Relaxed crystal structures

HfSnTe3 (Pnma), relaxed in r2SCAN+rVV10:
{"group": "Pnma", "cell": {"a": 10.365, "b": 4.081, "c": 15.514}, "sites": [["Hf", "4c", 0.1568, 0.25, 0.0483], ["Sn", "4c", 0.0562, 0.25, 0.6613], ["Te", "4c", 0.0173, 0.25, 0.8877], ["Te", "4c", 0.1706, 0.25, 0.4841], ["Te", "4c", 0.2624, 0.25, 0.2197]]}

HfSiTe3 (Pnma), relaxed in r2SCAN+rVV10:
{"group": "Pnma", "cell": {"a": 10.427, "b": 3.957, "c": 15.101}, "sites": [["Hf", "4c", 0.1546, 0.25, 0.0423], ["Si", "4c", 0.0738, 0.25, 0.6408], ["Te", "4c", 0.0116, 0.25, 0.8806], ["Te", "4c", 0.1686, 0.25, 0.4752], ["Te", "4c", 0.2836, 0.25, 0.2101]]}

HfSnSe3 (Pnma), relaxed in r2SCAN+rVV10:
{"group": "Pnma", "cell": {"a": 9.642, "b": 3.829, "c": 14.541}, "sites": [["Hf", "4c", 0.1577, 0.25, 0.0504], ["Sn", "4c", 0.0502, 0.25, 0.6664], ["Se", "4c", 0.0175, 0.25, 0.8912], ["Se", "4c", 0.1723, 0.25, 0.4906], ["Se", "4c", 0.2646, 0.25, 0.218]]}
